Relaxed structures: P42/mnm MnO2(101) on P4bm Ba2TiSi2O8(100)

2 cells of MnO2(101) on 1 of Ba2TiSi2O8(100), with [10-1] along [001]; the film is strained by −1.5% and −2.6% in the plane and +1.6% along its normal. The learned potential PET-MAD placed the film on the substrate, for up to three pairs of terminations. DFT then relaxed up to 6 Å on each side of the interface, with the rest of the substrate held and the rest of the film rigid, and the same atoms of each slab alone.

The interface (10 Ba, 36 Mn, 112 O, 10 Si and 5 Ti atoms), relaxed in r2SCAN+rVV10:
173
Lattice="5.1564 0 0 0 8.5344 0 0 0 57.6" pbc="T T F"
O 2.986 4.751 6.744
Ba 5.014 3.492 7.483
Si 2.449 5.61 7.97
O 0.863 5.601 8.168
O 3.02 7.144 8.251
Ti 2.59 0.077 9.326
O 3.157 1.969 9.323
O 3.089 4.696 9.313
O 0.936 0.11 9.608
O 0.938 3.299 10.088
Si 2.534 3.327 10.087
Ba 0.015 5.88 10.575
O 3.285 7.959 10.941
O 3.176 3.444 11.589
Ba 0.011 1.587 11.891
Si 2.621 7.442 12.349
O 1.043 7.458 12.402
O 3.326 6.033 12.734
O 3.251 0 13.394
O 1.063 4.267 13.394
Ti 2.764 4.267 13.394
O 3.326 2.501 14.053
O 1.052 1.073 14.467
Si 2.644 1.093 14.487
Ba 5.144 7.056 14.872
O 3.326 4.926 15.16
O 3.326 0.659 15.895
Ba 5.144 2.789 16.183
O 1.052 5.341 16.587
Si 2.644 5.36 16.568
O 3.326 6.768 17.002
O 1.063 0 17.661
Ti 2.764 0 17.661
O 3.251 4.267 17.661
O 3.326 1.766 18.32
O 1.052 3.194 18.734
Si 2.644 3.174 18.754
Ba 5.144 5.745 19.139
O 3.326 7.875 19.427
O 3.326 3.608 20.162
Ba 5.144 1.478 20.45
Si 2.644 7.441 20.835
O 1.052 7.461 20.855
O 3.326 6.033 21.269
O 3.251 0 21.928
O 1.063 4.267 21.928
Ti 2.764 4.267 21.928
O 3.326 2.501 22.587
O 1.023 1.09 22.937
Si 2.604 1.103 22.966
Ba 5.151 6.958 23.381
O 3.255 5.019 23.74
O 3.244 0.575 24.386
Ba 5.121 2.59 24.887
O 0.949 5.189 25.087
Si 2.538 5.203 25.191
O 0.896 8.456 25.756
O 3.096 6.609 25.905
Ti 2.558 8.494 26.012
O 3.076 3.94 26.137
O 3.03 1.477 27.007
O 0.877 3.051 27.336
Si 2.458 2.967 27.443
Ba 5.062 5.384 27.575
O 3.136 3.732 28.701
O 1.408 5.47 29.737
O 1.51 1.042 29.752
O 4.106 1.385 29.774
O 4.011 5.979 29.814
Mn 2.9 4.572 30.388
Mn 0.325 2.189 30.522
Mn 2.902 0.373 30.614
Mn 0.312 6.564 30.675
O 1.812 3.223 31.202
O 4.405 3.661 31.176
O 1.82 7.508 31.308
O 4.394 7.936 31.337
O 2.986 5.335 32.145
O 3.015 1.129 32.222
O 0.427 1.526 32.187
O 0.433 5.767 32.24
Mn 1.881 2.439 32.911
Mn 4.432 4.465 32.888
Mn 1.931 6.642 32.937
Mn 4.483 0.22 32.961
O 3.349 3.226 33.684
O 0.761 3.663 33.682
O 3.368 7.489 33.703
O 0.791 7.922 33.703
O 4.535 1.091 34.618
O 1.951 1.542 34.592
O 4.524 5.34 34.593
O 1.963 5.786 34.607
Mn 0.845 0.238 35.36
Mn 3.424 2.371 35.361
Mn 0.845 4.505 35.36
Mn 3.424 6.638 35.361
O 4.904 3.211 36.107
O 2.317 3.669 36.102
O 4.904 7.478 36.107
O 2.317 7.936 36.102
O 3.489 1.529 37.048
O 3.489 5.796 37.048
O 0.917 1.074 37.051
O 0.917 5.341 37.051
Mn 2.388 0.238 37.794
Mn 4.967 2.371 37.795
Mn 2.388 4.505 37.794
Mn 4.967 6.638 37.795
O 1.29 3.211 38.541
O 3.86 3.669 38.536
O 1.29 7.478 38.541
O 3.86 7.936 38.536
O 2.46 1.074 39.485
O 5.031 1.529 39.483
O 2.46 5.341 39.485
O 5.031 5.796 39.483
Mn 3.931 0.238 40.228
Mn 1.353 2.371 40.23
Mn 3.931 4.505 40.228
Mn 1.353 6.638 40.23
O 2.833 3.211 40.975
O 0.246 3.669 40.971
O 2.833 7.478 40.975
O 0.246 7.936 40.971
O 4.003 1.074 41.919
O 1.418 1.529 41.917
O 4.003 5.341 41.919
O 1.418 5.796 41.917
Mn 0.317 0.238 42.663
Mn 2.896 2.371 42.664
Mn 0.317 4.505 42.663
Mn 2.896 6.638 42.664
O 4.376 3.211 43.41
O 1.789 3.669 43.405
O 4.376 7.478 43.41
O 1.789 7.936 43.405
O 0.389 1.074 44.354
O 2.961 1.529 44.351
O 0.389 5.341 44.354
O 2.961 5.796 44.351
Mn 1.86 0.238 45.097
Mn 4.439 2.371 45.099
Mn 1.86 4.505 45.097
Mn 4.439 6.638 45.099
O 0.758 3.201 45.854
O 3.336 3.673 45.852
O 0.758 7.468 45.854
O 3.336 7.94 45.852
O 1.927 1.084 46.787
O 4.504 1.523 46.788
O 1.927 5.351 46.787
O 4.504 5.791 46.788
Mn 3.394 0.276 47.554
Mn 0.818 2.33 47.554
Mn 3.394 4.543 47.554
Mn 0.818 6.598 47.554
O 2.3 3.22 48.24
O 4.879 3.654 48.239
O 2.3 7.487 48.24
O 4.879 7.922 48.239
O 3.487 1.067 49.295
O 0.909 1.538 49.296
O 3.487 5.335 49.295
O 0.909 5.805 49.296
Mn 4.989 0.025 49.95
Mn 2.411 2.578 49.949
Mn 4.989 4.292 49.95
Mn 2.411 6.845 49.949
O 3.854 3.161 50.804
O 1.276 3.71 50.804
O 3.854 7.428 50.804
O 1.276 7.977 50.804

The strained slab of P42/mnm MnO2(101) alone (36 Mn and 72 O atoms), relaxed in r2SCAN+rVV10:
108
Lattice="5.1564 0 0 0 8.5344 0 0 0 34.56" pbc="T T F"
O 1.493 1.088 6.835
O 4.071 1.509 6.835
O 1.492 5.354 6.833
O 4.071 5.776 6.833
Mn 2.903 0.383 7.623
Mn 0.325 2.213 7.623
Mn 2.902 4.651 7.621
Mn 0.324 6.48 7.622
O 1.838 3.213 8.307
O 4.413 3.65 8.308
O 1.835 7.481 8.308
O 4.416 7.918 8.308
O 3.018 1.094 9.256
O 0.44 1.502 9.256
O 3.018 5.361 9.255
O 0.44 5.77 9.255
Mn 4.484 0.188 9.974
Mn 1.907 2.409 9.974
Mn 4.484 4.455 9.973
Mn 1.907 6.676 9.974
O 3.37 3.215 10.744
O 0.79 3.649 10.743
O 3.369 7.482 10.745
O 0.791 7.916 10.743
O 4.546 1.074 11.653
O 1.968 1.523 11.653
O 4.546 5.341 11.653
O 1.968 5.791 11.653
Mn 0.859 0.23 12.412
Mn 3.438 2.364 12.413
Mn 0.859 4.497 12.412
Mn 3.438 6.631 12.413
O 4.918 3.204 13.159
O 2.331 3.661 13.154
O 4.918 7.471 13.159
O 2.331 7.929 13.154
O 0.931 1.066 14.102
O 3.503 1.522 14.1
O 0.931 5.333 14.102
O 3.503 5.789 14.1
Mn 2.402 0.23 14.846
Mn 4.981 2.364 14.847
Mn 2.402 4.497 14.846
Mn 4.981 6.631 14.847
O 1.304 3.204 15.593
O 3.874 3.661 15.588
O 1.304 7.471 15.593
O 3.874 7.929 15.588
O 2.474 1.066 16.537
O 5.045 1.522 16.535
O 2.474 5.333 16.537
O 5.045 5.789 16.535
Mn 3.945 0.23 17.28
Mn 1.367 2.364 17.282
Mn 3.945 4.497 17.28
Mn 1.367 6.631 17.282
O 2.847 3.204 18.027
O 0.26 3.661 18.023
O 2.847 7.471 18.027
O 0.26 7.929 18.023
O 4.017 1.066 18.971
O 1.432 1.522 18.969
O 4.017 5.333 18.971
O 1.432 5.789 18.969
Mn 0.331 0.23 19.714
Mn 2.91 2.364 19.716
Mn 0.331 4.497 19.714
Mn 2.91 6.631 19.716
O 4.39 3.204 20.461
O 1.803 3.661 20.457
O 4.39 7.471 20.461
O 1.803 7.929 20.457
O 0.403 1.066 21.405
O 2.975 1.522 21.403
O 0.403 5.333 21.405
O 2.975 5.789 21.403
Mn 1.874 0.23 22.149
Mn 1.874 4.497 22.149
Mn 4.453 2.364 22.15
Mn 4.453 6.631 22.15
O 0.772 3.194 22.906
O 3.35 3.666 22.904
O 0.772 7.461 22.906
O 3.35 7.933 22.904
O 1.941 1.077 23.838
O 4.518 1.516 23.84
O 1.941 5.344 23.838
O 4.518 5.783 23.84
Mn 3.409 0.268 24.605
Mn 0.832 2.323 24.606
Mn 3.409 4.535 24.605
Mn 0.832 6.59 24.606
O 2.314 3.213 25.292
O 4.893 3.647 25.291
O 2.314 7.48 25.292
O 4.893 7.914 25.291
O 3.501 1.06 26.346
O 0.923 1.53 26.348
O 3.501 5.327 26.346
O 0.923 5.798 26.348
Mn 5.003 0.018 27.002
Mn 2.425 2.57 27.001
Mn 5.003 4.285 27.002
Mn 2.425 6.837 27.001
O 3.868 3.153 27.856
O 1.29 3.703 27.856
O 3.868 7.42 27.856
O 1.29 7.97 27.856
